Relaxed structures from a DFT study of anatase TiO2 with 4 Sc for Ti and 4 Sb for Ti in 8 formula units; lowest arrangement found, stress-free

They can include metastable forms, forms that only their symmetry keeps from distorting, and reference structures, such as a clean host or a free molecule. Many lattices were held, and may come from another functional. Learned potentials proposed many of the starting structures, and made any amorphous part.

A crystal, started in the anatase structure (ScSbO4), loosely relaxed in PBEsol with the lattice free:
{"group": "P2/c", "cell": {"a": 5.604, "b": 5.611, "c": 5.774, "beta": 119.0}, "sites": [["O", "4g", 0.1972, 0.3781, 0.6566], ["O", "4g", 0.2879, 0.1359, 0.3365], ["Sb", "2e", 0, 0.3731, 0.25], ["Sc", "2f", 0.5, 0.1096, 0.75]]}

A crystal, started in the anatase structure (ScSbO4), loosely relaxed in PBEsol with the lattice free:
{"group": "P4_122", "cell": {"a": 5.607, "c": 10.102}, "sites": [["O", "8d", 0.0097, 0.2564, 0.7069], ["O", "8d", 0.2573, 0.4982, 0.9532], ["Sb", "4b", 0.2481, 0.5, 0.75], ["Sc", "4a", 0, 0.235, 0.5]]}

A crystal, started in the anatase structure (ScSbO4), relaxed in PBEsol with the lattice free:
{"group": "I-4m2", "cell": {"a": 3.926, "c": 10.417}, "sites": [["O", "4e", 0, 0, 0.2897], ["O", "4f", 0, 0.5, 0.5612], ["Sb", "2d", 0, 0.5, 0.75], ["Sc", "2b", 0, 0, 0.5]]}

A crystal, started in the anatase structure (ScSbO4), relaxed in r2SCAN+rVV10 with the lattice free:
{"group": "I-4m2", "cell": {"a": 3.916, "c": 10.355}, "sites": [["O", "4e", 0, 0, 0.2868], ["O", "4f", 0, 0.5, 0.5612], ["Sb", "2d", 0, 0.5, 0.75], ["Sc", "2b", 0, 0, 0.5]]}

A crystal, started in the anatase structure (ScSbO4), relaxed in LDA with the lattice free:
{"group": "I-4m2", "cell": {"a": 3.891, "c": 10.334}, "sites": [["O", "4e", 0, 0, 0.2895], ["O", "4f", 0, 0.5, 0.5609], ["Sb", "2d", 0, 0.5, 0.75], ["Sc", "2b", 0, 0, 0.5]]}
